Relaxed structures from a DFT study of In at the coincidence interface of Cu(111) with Ta-terminated rock-salt TaN(111)

They can include metastable forms and reference structures, such as a clean host or a free molecule. Learned potentials proposed many of the starting structures, and made any amorphous part.

A periodic cell (Cu90InN27Ta36), relaxed in r2SCAN with the first 31 atoms held:
154
Lattice="8.849 2.1896 0 -6.3207 6.5687 0 -0.1344 -0.0832 24.7872" pbc="T T T"
N 7.215 2.768 20.003
N 2.068 4.055 20.027
N 5.17 4.877 20.002
N -0.067 6.263 20.035
N 3.069 7.155 19.972
N 1.239 1.227 20.11
N 4.241 1.917 20.127
N -2.952 5.534 20.111
N -0.879 3.367 20.163
Ta 1.726 5.855 21.244
Ta 2.958 0.715 21.276
Ta 5.993 1.456 21.348
Ta 3.802 3.659 21.331
Ta 0.859 2.966 21.392
Ta -4.254 4.325 21.374
Ta -1.238 5.134 21.383
Ta -6.3 6.526 21.372
Ta -2.135 2.138 21.494
Cu 2.815 2.217 23.488
Cu 1.881 4.418 23.471
Cu -4.516 6.466 23.514
Cu 0.386 6.465 23.469
Cu 2.893 6.743 23.49
Cu -1.986 6.762 23.5
Cu 0.352 1.827 23.629
Cu 7.64 2.165 23.6
Cu 5.226 2.514 23.591
Cu -0.539 4.129 23.614
Cu -2.955 4.54 23.603
Cu 4.375 4.782 23.573
Cu -2.065 2.259 23.967
Cu 3.166 3.784 0.799
Cu -0.681 5.914 0.808
Cu 1.85 5.954 0.788
Cu 3.072 8.181 0.811
Cu 1.875 1.544 0.88
Cu 4.344 1.585 0.873
Cu 0.674 3.693 0.894
Cu -3.18 5.993 0.88
Cu 4.403 6.061 0.869
Cu 0.485 8.111 0.886
Cu -0.677 1.528 1.029
Cu -1.898 3.81 1.029
Cu 5.602 3.789 1.011
Cu 1.881 3.022 2.942
Cu -4.477 5.248 2.932
Cu 0.589 5.222 2.886
Cu 3.116 5.226 2.876
Cu -0.701 7.394 2.945
Cu 1.845 7.409 2.886
Cu 0.611 0.831 2.981
Cu 3.115 0.843 2.979
Cu -0.652 3.035 2.995
Cu 4.359 3.017 2.973
Cu 6.893 3.009 2.999
Cu 5.631 5.244 2.988
Cu -1.943 5.255 2.981
Cu -1.943 2.297 5.013
Cu 0.6 2.292 5.019
Cu 5.628 2.282 5.03
Cu 8.176 2.275 5.008
Cu -3.212 4.505 5.013
Cu -0.669 4.506 4.998
Cu 1.853 4.492 4.958
Cu 4.361 4.488 4.991
Cu 0.584 6.672 4.969
Cu 3.107 6.676 4.961
Cu 3.111 2.288 5.05
Cu -4.472 6.668 5.053
Cu -1.953 6.684 5.059
Cu -0.671 1.535 7.036
Cu -1.931 3.776 7.025
Cu 0.604 3.769 7.024
Cu 5.613 3.757 7.034
Cu 1.843 5.946 7.03
Cu 4.36 5.959 7.02
Cu 1.841 1.538 7.116
Cu 3.094 3.754 7.062
Cu -5.739 5.91 7.105
Cu -3.214 5.938 7.139
Cu -0.676 5.966 7.079
Cu 0.582 8.098 7.055
Cu 4.37 1.565 7.151
Cu -0.637 3.004 8.995
Cu 6.851 2.982 9.005
Cu 5.631 5.272 9.001
Cu 1.808 2.961 9.122
Cu -1.874 5.239 9.15
Cu 0.581 5.228 9.106
Cu 3.133 5.264 9.069
Cu 0.547 0.743 9.179
Cu 3.11 0.814 9.23
Cu 4.313 3.088 9.169
Cu -4.456 5.188 9.233
Cu -0.68 7.443 9.243
Cu 1.822 7.369 9.188
Cu -1.954 2.289 10.826
Cu 7.797 2.241 11.228
Cu -0.564 4.257 11.208
Cu -2.92 4.582 11.245
Cu 0.444 2 11.28
Cu 2.993 2.204 11.326
Cu 5.403 2.548 11.286
In 1.984 4.485 11.265
Cu 4.552 4.85 11.283
Cu -4.416 6.578 11.342
Cu 0.474 6.619 11.403
Cu -1.883 6.768 11.361
Cu 3.037 6.868 11.412
Ta -1.948 2.341 13.307
Ta 0.2 0.153 13.463
Ta 3.914 3.684 13.53
Ta -4.092 4.536 13.511
Ta -1.144 5.256 13.526
Ta 3.1 0.857 13.568
Ta 5.996 1.515 13.555
Ta 0.999 3.041 13.574
Ta 1.803 5.956 13.752
N 5.691 3.344 14.665
N -0.346 1.813 14.769
N -2.392 3.953 14.755
N 3.648 5.451 14.764
N -4.507 6.202 14.82
N 1.441 7.824 14.754
N 0.399 4.615 14.926
N 2.628 2.487 14.957
N -1.621 6.884 14.95
Ta 2.249 4.326 16.008
Ta 0.206 6.467 16.005
Ta 3.06 7.141 16.144
Ta 1.247 1.2 16.204
Ta 4.47 2.164 16.167
Ta 7.234 2.817 16.159
Ta -0.878 3.36 16.215
Ta 5.232 4.925 16.157
Ta -2.952 5.551 16.193
N 3.109 0.858 17.19
N 1.019 3.047 17.275
N -1.112 5.265 17.268
N 3.759 3.785 17.455
N 1.735 5.872 17.503
N -0.281 7.962 17.477
N -0.027 -0.037 17.593
N -4.231 4.334 17.596
N -2.113 2.161 17.689
Ta -0.272 1.837 18.716
Ta 2.55 2.353 18.705
Ta 5.406 3.078 18.705
Ta -2.369 4.011 18.715
Ta 0.352 4.537 18.706
Ta -4.469 6.223 18.668
Ta -1.753 6.805 18.71
Ta 3.379 5.325 18.896
Ta 1.251 7.527 18.903

A periodic cell (Cu90InN27Ta36), relaxed in r2SCAN with the first 31 atoms held:
154
Lattice="8.849 2.1896 0 -6.3207 6.5687 0 -0.1344 -0.0832 24.7872" pbc="T T T"
N 7.215 2.768 20.003
N 2.068 4.055 20.027
N 5.17 4.877 20.002
N -0.067 6.263 20.035
N 3.069 7.155 19.972
N 1.239 1.227 20.11
N 4.241 1.917 20.127
N -2.952 5.534 20.111
N -0.879 3.367 20.163
Ta 1.726 5.855 21.244
Ta 2.958 0.715 21.276
Ta 5.993 1.456 21.348
Ta 3.802 3.659 21.331
Ta 0.859 2.966 21.392
Ta -4.254 4.325 21.374
Ta -1.238 5.134 21.383
Ta -6.3 6.526 21.372
Ta -2.135 2.138 21.494
Cu 2.815 2.217 23.488
Cu 1.881 4.418 23.471
Cu -4.516 6.466 23.514
Cu 0.386 6.465 23.469
Cu 2.893 6.743 23.49
Cu -1.986 6.762 23.5
Cu 0.352 1.827 23.629
Cu 7.64 2.165 23.6
Cu 5.226 2.514 23.591
Cu -0.539 4.129 23.614
Cu -2.955 4.54 23.603
Cu 4.375 4.782 23.573
Cu -2.065 2.259 23.967
Cu 3.161 3.789 0.797
Cu -0.685 5.916 0.805
Cu 1.845 5.958 0.783
Cu 3.068 8.186 0.807
Cu 1.873 1.548 0.883
Cu 4.338 1.589 0.872
Cu 0.673 3.694 0.89
Cu -3.184 5.999 0.882
Cu 4.398 6.07 0.863
Cu 0.474 8.115 0.876
Cu -0.679 1.53 1.023
Cu -1.902 3.815 1.025
Cu 5.593 3.796 1.004
Cu 1.879 3.031 2.945
Cu 0.585 5.222 2.878
Cu 3.108 5.24 2.866
Cu -4.487 5.261 2.93
Cu -0.71 7.396 2.936
Cu 1.832 7.417 2.87
Cu 0.608 0.839 2.975
Cu 3.111 0.853 2.993
Cu -0.654 3.04 2.983
Cu 4.348 3.027 2.967
Cu 6.882 3.016 2.978
Cu -1.95 5.263 2.98
Cu 5.62 5.257 2.974
Cu 3.081 6.701 4.948
Cu -1.955 2.308 4.977
Cu 0.603 2.305 5.008
Cu 5.613 2.284 4.998
Cu 8.164 2.287 4.976
Cu -3.232 4.524 5.001
Cu -0.675 4.51 4.987
Cu 1.861 4.507 4.957
Cu 4.346 4.506 4.975
Cu 0.572 6.66 4.951
Cu 3.107 2.304 5.077
Cu -4.48 6.69 5.07
Cu -1.958 6.688 5.077
Cu -0.679 1.552 6.981
Cu -1.953 3.789 6.984
Cu 0.632 3.795 6.994
Cu 5.596 3.763 6.975
Cu 4.298 5.994 6.983
Cu 0.568 8.068 6.976
Cu 3.098 3.778 7.107
Cu -5.764 5.947 7.102
Cu -0.682 5.946 7.104
Cu 1.834 5.952 7.054
Cu 1.836 1.58 7.164
Cu 4.372 1.569 7.168
Cu -3.232 5.953 7.161
Cu 6.85 2.895 8.869
Cu -0.582 3.061 8.889
Cu 5.523 5.313 8.883
Cu 0.528 0.77 9.181
Cu 1.812 3.032 9.24
Cu 4.317 3.095 9.181
Cu -4.49 5.208 9.238
Cu -1.887 5.228 9.171
Cu 0.607 5.227 9.18
Cu 3.066 5.249 9.184
Cu -0.69 7.415 9.25
Cu 1.816 7.364 9.172
Cu 3.095 0.843 9.262
In -1.986 2.268 10.753
Cu -0.429 4.272 11.249
Cu 0.511 1.975 11.306
Cu 7.791 2.135 11.258
Cu 5.325 2.47 11.316
Cu -2.926 4.604 11.283
Cu 4.382 4.836 11.29
Cu 2.941 2.316 11.357
Cu 1.958 4.498 11.384
Cu 0.479 6.539 11.398
Cu -4.432 6.561 11.352
Cu -1.905 6.769 11.363
Cu 3.006 6.803 11.389
Ta -1.947 2.362 13.421
Ta 0.21 0.169 13.482
Ta 3.894 3.693 13.543
Ta -4.112 4.541 13.524
Ta -1.155 5.266 13.53
Ta 3.094 0.873 13.555
Ta 5.997 1.505 13.576
Ta 1.019 3.077 13.556
Ta 1.812 5.945 13.68
N 5.672 3.331 14.689
N 1.457 7.804 14.729
N -0.321 1.825 14.793
N -2.407 3.989 14.791
N 3.636 5.466 14.787
N -4.495 6.211 14.825
N 0.386 4.634 14.919
N 2.626 2.489 14.954
N -1.632 6.888 14.953
Ta 2.231 4.329 15.985
Ta 0.209 6.482 16.004
Ta 3.05 7.159 16.143
Ta 1.247 1.198 16.212
Ta 4.469 2.164 16.176
Ta 7.24 2.8 16.163
Ta -0.878 3.369 16.224
Ta 5.24 4.926 16.17
Ta -2.953 5.568 16.22
N 3.108 0.873 17.202
N 1.02 3.054 17.276
N -1.103 5.272 17.269
N 3.751 3.791 17.439
N 1.736 5.875 17.497
N -0.286 7.961 17.489
N -0.032 -0.033 17.605
N -4.24 4.33 17.59
N -2.106 2.148 17.689
Ta -0.27 1.842 18.717
Ta 2.553 2.363 18.708
Ta 5.399 3.086 18.705
Ta -2.372 4.007 18.71
Ta 0.353 4.541 18.712
Ta -4.473 6.217 18.666
Ta -1.755 6.8 18.714
Ta 3.379 5.32 18.89
Ta 1.251 7.53 18.911

A periodic cell (Cu91N27Ta36), relaxed in r2SCAN with the first 31 atoms held:
154
Lattice="8.849 2.1896 0 -6.3207 6.5687 0 -0.1344 -0.0832 24.7872" pbc="T T T"
N 7.215 2.768 20.003
N 2.068 4.055 20.027
N 5.17 4.877 20.002
N -0.067 6.263 20.035
N 3.069 7.155 19.972
N 1.239 1.227 20.11
N 4.241 1.917 20.127
N -2.952 5.534 20.111
N -0.879 3.367 20.163
Ta 1.726 5.855 21.244
Ta 2.958 0.715 21.276
Ta 5.993 1.456 21.348
Ta 3.802 3.659 21.331
Ta 0.859 2.966 21.392
Ta -4.254 4.325 21.374
Ta -1.238 5.134 21.383
Ta -6.3 6.526 21.372
Ta -2.135 2.138 21.494
Cu 2.815 2.217 23.488
Cu 1.881 4.418 23.471
Cu -4.516 6.466 23.514
Cu 0.386 6.465 23.469
Cu 2.893 6.743 23.49
Cu -1.986 6.762 23.5
Cu 0.352 1.827 23.629
Cu 7.64 2.165 23.6
Cu 5.226 2.514 23.591
Cu -0.539 4.129 23.614
Cu -2.955 4.54 23.603
Cu 4.375 4.782 23.573
Cu -2.065 2.259 23.967
Cu 3.161 3.789 0.81
Cu -0.683 5.918 0.819
Cu -5.778 5.996 0.821
Cu 1.847 5.959 0.8
Cu 1.873 1.552 0.892
Cu 4.343 1.589 0.883
Cu 0.669 3.701 0.908
Cu -3.184 5.997 0.892
Cu 4.398 6.063 0.881
Cu 0.484 8.117 0.895
Cu -0.678 1.535 1.038
Cu -1.903 3.813 1.039
Cu 5.599 3.795 1.02
Cu 0.585 5.229 2.911
Cu 3.109 5.235 2.899
Cu 1.842 7.418 2.904
Cu 0.609 0.842 2.999
Cu 3.114 0.853 3.001
Cu -0.656 3.043 3.015
Cu 1.877 3.033 2.968
Cu 4.354 3.029 2.992
Cu 6.889 3.02 3.01
Cu -4.482 5.257 2.955
Cu -1.948 5.261 3.004
Cu 5.624 5.253 3.007
Cu -0.702 7.401 2.963
Cu -1.95 2.309 5.031
Cu 5.624 2.293 5.045
Cu 8.172 2.291 5.023
Cu -3.223 4.515 5.046
Cu -0.675 4.512 5.032
Cu 1.848 4.503 5
Cu 4.352 4.501 5.023
Cu 0.582 6.679 4.998
Cu 3.099 6.688 4.994
Cu 0.597 2.307 5.051
Cu 3.108 2.304 5.088
Cu -4.473 6.689 5.082
Cu -1.952 6.692 5.088
Cu -0.678 1.553 7.057
Cu -1.946 3.784 7.061
Cu 0.6 3.784 7.079
Cu 3.082 3.774 7.125
Cu 5.605 3.767 7.054
Cu -5.742 5.932 7.12
Cu -0.669 5.969 7.122
Cu 1.841 5.954 7.09
Cu 4.337 5.967 7.074
Cu 0.58 8.111 7.07
Cu 1.84 1.575 7.174
Cu 4.371 1.575 7.177
Cu -3.219 5.956 7.172
Cu -0.645 3.015 9.032
Cu 6.849 2.99 9.022
Cu 5.61 5.272 9.036
Cu 0.547 0.749 9.19
Cu 4.296 3.097 9.19
Cu 0.609 5.225 9.207
Cu -1.864 5.252 9.182
Cu 3.083 5.25 9.212
Cu 1.821 7.379 9.201
Cu 3.102 0.844 9.268
Cu 1.788 3.025 9.259
Cu -4.457 5.186 9.257
Cu -0.674 7.452 9.264
Cu -1.964 2.283 10.851
Cu 0.44 1.948 11.289
Cu 7.747 2.2 11.254
Cu 5.362 2.579 11.3
Cu -0.422 4.209 11.251
Cu -2.836 4.55 11.272
Cu 4.473 4.864 11.286
Cu 2.935 2.308 11.358
Cu 1.996 4.508 11.389
Cu -4.4 6.547 11.351
Cu 0.49 6.53 11.396
Cu -1.886 6.807 11.363
Cu 2.997 6.821 11.391
Ta -1.947 2.355 13.317
Ta 0.208 0.163 13.459
Ta 5.997 1.518 13.54
Ta 1.019 3.071 13.527
Ta 3.903 3.704 13.524
Ta -4.093 4.543 13.486
Ta -1.143 5.264 13.511
Ta 3.101 0.873 13.552
Ta 1.816 5.947 13.68
N -0.333 1.83 14.748
N 5.689 3.343 14.655
N -2.398 3.971 14.749
N 1.451 7.805 14.714
N 3.644 5.476 14.76
N -4.496 6.203 14.806
N 2.623 2.492 14.94
N 0.396 4.627 14.904
N -1.621 6.888 14.939
Ta 2.243 4.33 15.978
Ta 0.214 6.48 15.994
Ta 7.246 2.804 16.14
Ta 5.236 4.927 16.145
Ta 3.054 7.156 16.137
Ta 1.237 1.198 16.186
Ta 4.471 2.167 16.156
Ta -0.878 3.364 16.198
Ta -2.952 5.558 16.193
N 3.103 0.868 17.182
N 1.018 3.05 17.261
N -1.106 5.267 17.254
N 3.754 3.789 17.434
N 1.735 5.873 17.494
N -0.284 7.966 17.476
N -0.028 -0.032 17.601
N -4.234 4.334 17.587
N -2.108 2.152 17.676
Ta -0.27 1.842 18.712
Ta 2.551 2.359 18.699
Ta 5.398 3.086 18.701
Ta -2.368 4.009 18.706
Ta 0.351 4.539 18.7
Ta -4.467 6.222 18.663
Ta -1.755 6.8 18.703
Ta 3.378 5.321 18.884
Ta 1.251 7.529 18.903

A slab (Cu91InN27Ta36), relaxed in r2SCAN with the first 31 atoms held:
155
Lattice="8.849 2.1896 0 -6.3207 6.5687 0 0 0 35.55" pbc="T T F"
N 3.069 7.155 13.028
N 7.215 2.768 13.059
N 2.068 4.055 13.083
N 5.17 4.877 13.058
N -0.067 6.263 13.091
N 1.239 1.227 13.166
N 4.241 1.917 13.184
N -0.879 3.367 13.219
N -2.952 5.534 13.167
Ta 1.726 5.855 14.301
Ta -3.363 7.284 14.332
Ta 0.859 2.966 14.448
Ta 3.802 3.659 14.387
Ta -1.238 5.134 14.439
Ta 4.595 6.515 14.43
Ta -0.328 8.025 14.405
Ta 2.549 8.716 14.428
Ta 6.714 4.328 14.551
Cu 2.815 2.217 16.544
Cu 1.881 4.418 16.527
Cu 0.386 6.465 16.525
Cu 2.893 6.743 16.546
Cu 5.226 2.514 16.648
Cu 4.375 4.782 16.629
Cu -4.516 6.466 16.57
Cu -1.986 6.762 16.557
Cu 0.352 1.827 16.685
Cu 7.64 2.165 16.657
Cu -0.539 4.129 16.67
Cu -2.955 4.54 16.66
Cu -2.065 2.259 17.023
In -0.574 3.643 4.18
Ta 0.184 0.143 6.508
Ta -1.963 2.314 6.461
Ta -4.049 4.536 6.51
Ta 3.134 0.89 6.598
Ta 6.023 1.573 6.618
Ta 1.037 3.047 6.587
Ta 3.927 3.755 6.622
Ta -1.111 5.28 6.585
Ta 1.839 5.968 6.74
N -0.309 1.812 7.821
N 5.675 3.333 7.77
N -2.398 3.986 7.823
N 3.687 5.524 7.828
N -4.48 6.212 7.818
N 1.464 7.83 7.815
N 2.626 2.47 7.975
N 0.372 4.56 7.971
N -1.623 6.889 7.976
Ta 2.249 4.334 8.988
Ta 0.226 6.444 8.993
Ta 1.24 1.183 9.232
Ta 4.456 2.157 9.232
Ta 7.265 2.826 9.229
Ta 5.241 4.938 9.229
Ta -2.963 5.559 9.238
Ta 3.088 7.174 9.189
Ta -0.877 3.356 9.266
N 3.099 0.86 10.237
N 1.03 3.049 10.301
N -1.105 5.269 10.3
N 3.743 3.794 10.476
N 1.747 5.878 10.514
N -0.268 7.95 10.489
N 4.621 6.53 10.659
N 2.508 8.726 10.668
N 6.733 4.343 10.762
Ta 2.552 2.366 11.75
Ta 5.398 3.074 11.747
Ta -4.459 6.228 11.726
Ta -0.268 1.849 11.77
Ta -2.358 4.013 11.767
Ta 0.358 4.54 11.75
Ta -1.741 6.806 11.752
Ta 3.38 5.316 11.931
Ta 1.241 7.534 11.941
Cu 1.719 5.878 18.648
Cu 1.742 1.473 18.728
Cu 4.215 1.509 18.72
Cu 3.032 3.709 18.651
Cu -0.812 5.838 18.662
Cu -3.313 5.915 18.728
Cu 4.269 5.978 18.724
Cu 0.359 8.037 18.74
Cu 2.942 8.103 18.664
Cu 0.536 3.624 18.752
Cu -0.808 1.455 18.879
Cu -2.032 3.731 18.88
Cu 5.47 3.712 18.862
Cu 2.984 5.151 20.748
Cu 0.479 0.762 20.833
Cu 2.987 0.772 20.818
Cu 1.744 2.955 20.801
Cu 4.229 2.95 20.828
Cu -4.604 5.17 20.789
Cu -2.072 5.178 20.838
Cu 0.458 5.152 20.76
Cu -0.824 7.326 20.798
Cu 1.719 7.338 20.755
Cu 6.765 2.943 20.858
Cu -0.787 2.963 20.861
Cu 5.502 5.168 20.853
Cu 1.717 4.42 22.845
Cu 0.457 6.608 22.847
Cu 2.982 6.602 22.84
Cu -2.074 2.227 22.899
Cu 0.462 2.224 22.889
Cu 2.979 2.224 22.89
Cu 5.504 2.222 22.887
Cu 8.046 2.217 22.875
Cu -3.34 4.424 22.886
Cu -0.805 4.427 22.881
Cu 4.236 4.416 22.874
Cu -4.596 6.601 22.887
Cu -2.074 6.614 22.892
Cu -0.81 1.494 24.946
Cu -2.074 3.692 24.946
Cu 0.454 3.69 24.934
Cu 2.975 3.691 24.936
Cu 5.504 3.69 24.945
Cu -0.807 5.883 24.937
Cu 1.717 5.879 24.918
Cu 4.242 5.879 24.932
Cu 0.452 8.067 24.934
Cu 2.982 8.061 24.935
Cu 1.716 1.496 24.951
Cu 4.243 1.502 24.954
Cu -3.337 5.879 24.952
Cu 0.451 0.758 27
Cu 2.978 0.762 27.007
Cu -0.813 2.952 26.996
Cu 1.712 2.953 26.998
Cu 4.238 2.955 27.001
Cu 6.768 2.953 26.996
Cu -4.606 5.141 26.999
Cu -2.074 5.144 27.001
Cu 0.452 5.143 26.99
Cu 2.976 5.144 26.99
Cu 5.505 5.145 26.997
Cu -0.813 7.333 26.999
Cu 1.713 7.33 26.99
Cu -2.079 2.221 29.037
Cu 0.449 2.219 29.039
Cu 2.977 2.221 29.044
Cu 5.506 2.222 29.039
Cu 8.034 2.219 29.037
Cu -3.341 4.411 29.04
Cu -0.812 4.41 29.038
Cu 1.714 4.41 29.035
Cu 4.241 4.412 29.038
Cu -4.607 6.598 29.044
Cu -2.076 6.6 29.044
Cu 0.452 6.599 29.036
Cu 2.978 6.599 29.036

A slab (Cu91InN27Ta36), relaxed in r2SCAN with the first 31 atoms held:
155
Lattice="8.849 2.1896 0 -6.3207 6.5687 0 0 0 35.55" pbc="T T F"
N 3.069 7.155 13.028
N 7.215 2.768 13.059
N 2.068 4.055 13.083
N 5.17 4.877 13.058
N -0.067 6.263 13.091
N 1.239 1.227 13.166
N 4.241 1.917 13.184
N -0.879 3.367 13.219
N -2.952 5.534 13.167
Ta 1.726 5.855 14.301
Ta -3.363 7.284 14.332
Ta 0.859 2.966 14.448
Ta 3.802 3.659 14.387
Ta -1.238 5.134 14.439
Ta 4.595 6.515 14.43
Ta -0.328 8.025 14.405
Ta 2.549 8.716 14.428
Ta 6.714 4.328 14.551
Cu 2.815 2.217 16.544
Cu 1.881 4.418 16.527
Cu 0.386 6.465 16.525
Cu 2.893 6.743 16.546
Cu 5.226 2.514 16.648
Cu 4.375 4.782 16.629
Cu -4.516 6.466 16.57
Cu -1.986 6.762 16.557
Cu 0.352 1.827 16.685
Cu 7.64 2.165 16.657
Cu -0.539 4.129 16.67
Cu -2.955 4.54 16.66
Cu -2.065 2.259 17.023
In 1.445 7.353 4.238
Ta 0.169 0.117 6.526
Ta -1.951 2.319 6.496
Ta -4.063 4.523 6.503
Ta 3.112 0.867 6.581
Ta 6 1.545 6.589
Ta 1.001 3.024 6.604
Ta 3.915 3.728 6.617
Ta -1.123 5.244 6.566
Ta 1.826 5.939 6.779
N -0.317 1.809 7.837
N 5.653 3.316 7.768
N -2.4 3.985 7.819
N 3.702 5.489 7.845
N -4.477 6.197 7.817
N 0.353 4.546 7.949
N 1.43 7.821 7.876
N 2.627 2.463 7.974
N -1.626 6.885 7.963
Ta 2.229 4.323 8.984
Ta 0.2 6.417 8.988
Ta 1.254 1.182 9.227
Ta 4.45 2.152 9.235
Ta 7.242 2.853 9.245
Ta 5.253 4.928 9.24
Ta -2.958 5.557 9.237
Ta 3.109 7.163 9.184
Ta -0.881 3.355 9.28
N 3.1 0.851 10.24
N 1.029 3.046 10.304
N -1.103 5.266 10.312
N 3.744 3.796 10.469
N 1.747 5.878 10.501
N -0.264 7.946 10.475
N 2.505 8.724 10.64
N 4.624 6.529 10.654
N 6.737 4.347 10.784
Ta 2.558 2.365 11.748
Ta 5.399 3.068 11.745
Ta -4.464 6.228 11.724
Ta -0.262 1.847 11.771
Ta -2.36 4.014 11.766
Ta 0.366 4.539 11.756
Ta -1.738 6.813 11.753
Ta 3.38 5.315 11.931
Ta 1.239 7.535 11.935
Cu 1.716 5.869 18.647
Cu 1.739 1.464 18.728
Cu 4.213 1.501 18.72
Cu 3.029 3.701 18.651
Cu -0.815 5.829 18.661
Cu -3.316 5.907 18.73
Cu 4.266 5.969 18.726
Cu 0.357 8.027 18.738
Cu 2.939 8.094 18.666
Cu 0.533 3.614 18.751
Cu -0.811 1.445 18.878
Cu -2.036 3.723 18.882
Cu 5.469 3.704 18.861
Cu 2.978 5.137 20.748
Cu 0.475 0.747 20.833
Cu 2.982 0.759 20.819
Cu 1.739 2.94 20.802
Cu 4.224 2.936 20.827
Cu 0.452 5.137 20.76
Cu -4.609 5.155 20.791
Cu -2.077 5.164 20.84
Cu -0.829 7.312 20.797
Cu 1.714 7.324 20.755
Cu -0.792 2.948 20.861
Cu 6.761 2.929 20.857
Cu 5.497 5.154 20.855
Cu 1.71 4.401 22.846
Cu 0.451 6.589 22.846
Cu 2.976 6.583 22.84
Cu -2.08 2.208 22.899
Cu 0.456 2.205 22.89
Cu 2.973 2.206 22.89
Cu 5.497 2.204 22.886
Cu 8.04 2.199 22.875
Cu -3.346 4.405 22.888
Cu -0.812 4.408 22.882
Cu 4.23 4.397 22.875
Cu -4.602 6.583 22.888
Cu -2.08 6.596 22.893
Cu -0.818 1.473 24.946
Cu -2.082 3.67 24.947
Cu 0.447 3.668 24.935
Cu 2.967 3.67 24.936
Cu 5.496 3.668 24.945
Cu -0.815 5.862 24.937
Cu 1.709 5.857 24.918
Cu 4.235 5.858 24.933
Cu 0.445 8.045 24.934
Cu 2.975 8.039 24.935
Cu 1.709 1.474 24.951
Cu 4.236 1.48 24.954
Cu -3.345 5.858 24.953
Cu 0.443 0.735 27
Cu 2.971 0.739 27.008
Cu -0.821 2.928 26.996
Cu 1.704 2.929 26.998
Cu 4.23 2.932 27.001
Cu 6.761 2.929 26.996
Cu -4.614 5.117 26.999
Cu -2.082 5.121 27.002
Cu 0.444 5.12 26.99
Cu 2.968 5.12 26.99
Cu 5.497 5.121 26.997
Cu -0.82 7.31 26.999
Cu 1.706 7.307 26.99
Cu -2.087 2.197 29.038
Cu 0.441 2.195 29.039
Cu 2.969 2.197 29.044
Cu 5.497 2.198 29.039
Cu 8.025 2.195 29.037
Cu -3.349 4.387 29.04
Cu -0.82 4.386 29.038
Cu 1.706 4.386 29.036
Cu 4.233 4.388 29.039
Cu -4.615 6.574 29.044
Cu -2.084 6.576 29.044
Cu 0.443 6.575 29.036
Cu 2.969 6.575 29.036
